Relaxed structures: Cmcm Hf3AlN(001) on Fdd2 Sr3P4(110)

7 cells of Hf3AlN(001) on 2 of Sr3P4(110), with [010] along [001]; the film is strained by +3.1% and −2.6% in the plane and +0.2% along its normal. The learned potential PET-MAD placed the film on the substrate, for up to three pairs of terminations. DFT then relaxed up to 6 Å on each side of the interface, with the rest of the substrate held and the rest of the film rigid, and the same atoms of each slab alone.

The interface (21 Al, 63 Hf, 21 N, 64 P and 48 Sr atoms), relaxed in r2SCAN+rVV10:
217
Lattice="-11.6741 0 0 -5.837 -11.2349 0 0 0 48" pbc="T T F"
P -10.456 -8.524 6.74
P -4.619 -8.524 6.74
Sr -11.626 -11.142 7.518
Sr -5.789 -11.142 7.518
Sr -10.251 -5.71 7.553
Sr -4.414 -5.71 7.553
P -10.193 -2.662 8.291
P -4.356 -2.662 8.291
P -8.842 -0.882 8.325
P -3.005 -0.882 8.325
P -11.836 -8.196 8.411
P -6 -8.196 8.411
Sr -14.664 -8.947 9.241
Sr -8.827 -8.947 9.241
Sr -13.15 -3.147 9.499
Sr -7.313 -3.147 9.499
P -14.582 -5.724 10.104
P -8.745 -5.724 10.104
P -10.227 -4.033 10.144
P -4.39 -4.033 10.144
P -11.699 -9.607 10.249
P -5.862 -9.607 10.249
Sr -11.662 -6.65 11.138
Sr -5.825 -6.65 11.138
Sr -10.193 -1.024 11.152
Sr -4.356 -1.024 11.152
P -16.08 -9.301 11.925
P -10.243 -9.301 11.925
P -7.352 -1.768 12.205
P -1.515 -1.768 12.205
Sr -13.125 -10.024 12.919
Sr -7.288 -10.024 12.919
Sr -8.748 -4.448 12.969
Sr -2.911 -4.448 12.969
P -13.143 -7.042 13.922
P -7.306 -7.042 13.922
P -11.729 -5.321 13.903
P -5.892 -5.321 13.903
P -8.765 -1.455 13.897
P -2.928 -1.455 13.897
Sr -10.237 -7.788 14.799
Sr -4.4 -7.788 14.799
Sr -11.696 -2.171 14.799
Sr -5.859 -2.171 14.799
P -11.73 -10.255 15.695
P -5.892 -10.255 15.695
P -13.143 -8.535 15.676
P -7.306 -8.535 15.676
P -8.765 -2.887 15.701
P -2.928 -2.887 15.701
Sr -14.585 -11.129 16.629
Sr -8.748 -11.129 16.629
Sr -13.125 -5.553 16.679
Sr -7.288 -5.553 16.679
P -7.352 -2.574 17.393
P -1.515 -2.574 17.393
P -10.27 -6.3 17.717
P -4.433 -6.3 17.717
Sr -10.207 -3.321 18.43
Sr -4.37 -3.321 18.43
Sr -11.666 -8.98 18.481
Sr -5.829 -8.98 18.481
P -14.648 -9.853 19.414
P -8.811 -9.853 19.414
P -11.684 -5.987 19.409
P -5.847 -5.987 19.409
P -10.224 -0.339 19.434
P -4.387 -0.339 19.434
Sr -14.614 -6.703 20.31
Sr -8.777 -6.703 20.31
Sr -7.318 -1.085 20.31
Sr -1.481 -1.085 20.31
P -11.684 -7.419 21.212
P -5.847 -7.419 21.212
P -8.811 -3.552 21.207
P -2.974 -3.552 21.207
P -10.224 -1.832 21.187
P -4.387 -1.832 21.187
Sr -11.666 -4.426 22.14
Sr -5.829 -4.426 22.14
Sr -16.044 -10.085 22.191
Sr -10.207 -10.085 22.191
P -10.306 -7.077 22.949
P -4.474 -7.088 22.971
P -13.075 -10.849 23.144
P -7.325 -10.676 23.144
Sr -7.383 -7.693 23.805
Sr -8.71 -2.33 23.845
Sr -2.933 -2.111 23.923
Sr -13.215 -7.91 24.079
P -14.441 -10.792 24.88
P -8.736 -10.238 24.855
P -6.019 -3.2 24.927
P -11.844 -3.097 24.88
P -13.277 -4.859 24.993
P -7.434 -4.835 25.426
Sr -5.822 -11.158 25.731
Sr -10.422 -5.529 25.929
Sr -5.64 -0.218 25.941
Sr -4.791 -5.823 26.428
P -2.747 -0.169 26.723
P -13.46 -6.161 26.884
Sr -2.149 -3.066 27.323
P -11.943 -7.801 27.373
Sr -8.459 -2.481 27.385
Sr -14.523 -9.798 27.539
Sr -8.817 -8.56 27.502
P -7.577 -5.37 27.646
P -5.408 -8.534 27.968
P -5.117 -2.328 28.319
P -10.869 -3.987 28.402
P -10.745 -0.742 28.408
Hf -12.443 -5.56 29.575
Hf -6.519 -10.361 29.666
Hf -6.564 -7.092 29.712
Hf -6.519 -3.985 29.733
Hf -12.304 -8.726 29.806
Hf -6.472 -0.719 29.801
Hf -12.243 -2.303 29.914
N -2.145 -3.915 30.045
N -13.813 -10.279 30.077
N -8.03 -8.708 30.07
N -13.859 -7.158 30.141
N -7.96 -2.359 30.12
N -2.118 -0.726 30.144
N -8.027 -5.557 30.298
Hf -15.33 -8.69 30.505
Hf -9.444 -3.955 30.528
Hf -3.613 -2.319 30.463
Hf -9.405 -0.701 30.542
Hf -9.44 -10.344 30.561
Hf -3.603 -5.526 30.568
Hf -9.463 -7.152 30.683
Al -16.822 -10.337 32.289
Al -5.154 -7.127 32.316
Al -11.04 -5.501 32.318
Al -5.136 -3.917 32.308
Al -5.136 -0.715 32.318
Hf -13.348 -10.341 32.366
Al -11.018 -8.763 32.363
Hf -7.478 -8.743 32.354
Hf -13.339 -7.124 32.361
Hf -7.465 -5.544 32.407
Hf -13.355 -3.926 32.354
Al -10.954 -2.333 32.357
Hf -7.473 -2.306 32.373
Hf -1.643 -0.712 32.374
Hf -9.512 -10.342 34.181
Hf -15.357 -8.737 34.168
Hf -9.527 -7.135 34.157
Hf -3.689 -5.526 34.175
Hf -9.506 -3.928 34.184
Hf -3.674 -2.316 34.177
Hf -9.514 -0.712 34.188
N -13.859 -10.342 34.558
N -8.022 -8.737 34.558
N -13.859 -7.132 34.558
N -8.022 -5.527 34.558
N -2.185 -3.922 34.558
N -8.022 -2.317 34.558
N -2.185 -0.712 34.558
Hf -6.53 -10.341 34.918
Hf -12.367 -8.736 34.918
Hf -6.53 -7.131 34.918
Hf -12.367 -5.526 34.918
Hf -6.53 -3.921 34.918
Hf -12.367 -2.316 34.918
Hf -6.53 -0.711 34.918
Hf -14.312 -10.34 36.767
Al -10.859 -10.34 36.755
Hf -8.475 -8.735 36.767
Al -5.022 -8.735 36.755
Hf -14.312 -7.13 36.767
Al -10.859 -7.13 36.755
Hf -8.475 -5.525 36.767
Al -5.022 -5.525 36.755
Al -10.859 -3.92 36.755
Hf -2.638 -3.92 36.767
Hf -8.475 -2.315 36.767
Al -5.022 -2.315 36.755
Al -10.859 -0.71 36.755
Hf -2.638 -0.71 36.767
Hf -6.516 -10.339 38.61
Hf -12.353 -8.734 38.61
Hf -6.516 -7.129 38.61
Hf -12.353 -5.524 38.61
Hf -6.516 -3.919 38.61
Hf -12.353 -2.314 38.61
Hf -6.516 -0.709 38.61
N -13.841 -10.339 38.941
N -8.004 -8.734 38.941
N -13.841 -7.129 38.941
N -8.004 -5.524 38.941
N -2.167 -3.919 38.941
N -8.004 -2.314 38.941
N -2.167 -0.709 38.941
Hf -9.518 -10.34 39.33
Hf -15.355 -8.735 39.33
Hf -9.518 -7.13 39.33
Hf -3.681 -5.525 39.33
Hf -9.518 -3.92 39.33
Hf -3.681 -2.315 39.33
Hf -9.518 -0.71 39.33
Hf -13.367 -10.342 41.079
Hf -7.53 -8.737 41.079
Hf -13.367 -7.132 41.079
Hf -7.53 -5.527 41.079
Hf -13.367 -3.922 41.079
Hf -7.53 -2.317 41.079
Hf -1.693 -0.712 41.079
Al -16.77 -10.343 41.281
Al -10.933 -8.738 41.281
Al -5.096 -7.133 41.281
Al -10.933 -5.528 41.281
Al -5.096 -3.923 41.281
Al -10.933 -2.318 41.281
Al -5.096 -0.713 41.281

The strained slab of Cmcm Hf3AlN(001) alone (21 Al, 63 Hf and 21 N atoms), relaxed in r2SCAN+rVV10:
105
Lattice="-11.6741 0 0 -5.837 -11.2349 0 0 0 25.6" pbc="T T F"
Hf -6.495 -10.334 7.098
Hf -12.332 -8.729 7.098
Hf -6.495 -7.124 7.098
Hf -12.332 -5.519 7.098
Hf -6.495 -3.914 7.098
Hf -12.332 -2.309 7.098
Hf -6.495 -0.705 7.098
N -13.813 -10.332 7.257
N -7.976 -8.727 7.257
N -13.813 -7.122 7.257
N -7.976 -5.517 7.257
N -2.139 -3.912 7.257
N -7.976 -2.307 7.257
N -2.139 -0.702 7.257
Hf -9.447 -10.331 7.705
Hf -15.284 -8.726 7.705
Hf -9.447 -7.121 7.705
Hf -3.61 -5.516 7.705
Hf -9.447 -3.911 7.705
Hf -3.61 -2.306 7.705
Hf -9.447 -0.701 7.705
Al -16.799 -10.332 9.554
Hf -13.35 -10.333 9.573
Al -10.962 -8.727 9.554
Hf -7.512 -8.728 9.574
Hf -13.35 -7.123 9.573
Al -5.124 -7.122 9.554
Al -10.962 -5.517 9.554
Hf -7.512 -5.518 9.574
Hf -13.35 -3.913 9.574
Al -5.124 -3.912 9.554
Al -10.962 -2.307 9.554
Hf -7.512 -2.308 9.574
Al -5.125 -0.702 9.554
Hf -1.675 -0.703 9.574
Hf -9.508 -10.333 11.422
Hf -15.345 -8.728 11.422
Hf -9.508 -7.123 11.422
Hf -3.671 -5.518 11.422
Hf -9.508 -3.913 11.421
Hf -3.671 -2.308 11.422
Hf -9.508 -0.703 11.422
N -13.85 -10.331 11.781
N -8.013 -8.726 11.781
N -13.85 -7.121 11.781
N -8.013 -5.516 11.781
N -2.176 -3.911 11.781
N -8.013 -2.306 11.781
N -2.176 -0.701 11.781
Hf -6.521 -10.33 12.141
Hf -12.358 -8.725 12.141
Hf -6.52 -7.12 12.141
Hf -12.358 -5.515 12.141
Hf -6.521 -3.91 12.141
Hf -12.358 -2.305 12.141
Hf -6.521 -0.7 12.141
Hf -14.303 -10.328 13.99
Al -10.85 -10.329 13.978
Hf -8.466 -8.723 13.99
Al -5.013 -8.724 13.978
Hf -14.303 -7.118 13.99
Al -10.85 -7.119 13.978
Hf -8.466 -5.513 13.99
Al -5.013 -5.514 13.978
Al -10.85 -3.909 13.978
Hf -2.629 -3.908 13.99
Hf -8.466 -2.303 13.99
Al -5.013 -2.304 13.978
Al -10.85 -0.699 13.978
Hf -2.629 -0.698 13.99
Hf -6.506 -10.328 15.834
Hf -12.344 -8.723 15.834
Hf -6.506 -7.118 15.834
Hf -12.344 -5.513 15.834
Hf -6.506 -3.908 15.834
Hf -12.344 -2.303 15.834
Hf -6.506 -0.698 15.834
N -13.832 -10.328 16.164
N -7.995 -8.723 16.164
N -13.832 -7.118 16.164
N -7.995 -5.513 16.164
N -2.158 -3.908 16.164
N -7.995 -2.303 16.164
N -2.158 -0.698 16.164
Hf -9.509 -10.328 16.554
Hf -15.346 -8.723 16.554
Hf -9.509 -7.118 16.554
Hf -3.672 -5.513 16.554
Hf -9.509 -3.908 16.554
Hf -3.672 -2.303 16.554
Hf -9.509 -0.698 16.554
Hf -13.358 -10.331 18.302
Hf -7.521 -8.726 18.302
Hf -13.358 -7.121 18.302
Hf -7.521 -5.516 18.302
Hf -13.358 -3.911 18.302
Hf -7.521 -2.306 18.302
Hf -1.684 -0.701 18.302
Al -16.761 -10.331 18.504
Al -10.924 -8.726 18.504
Al -5.087 -7.121 18.504
Al -10.924 -5.516 18.504
Al -5.087 -3.912 18.504
Al -10.924 -2.307 18.504
Al -5.087 -0.702 18.504
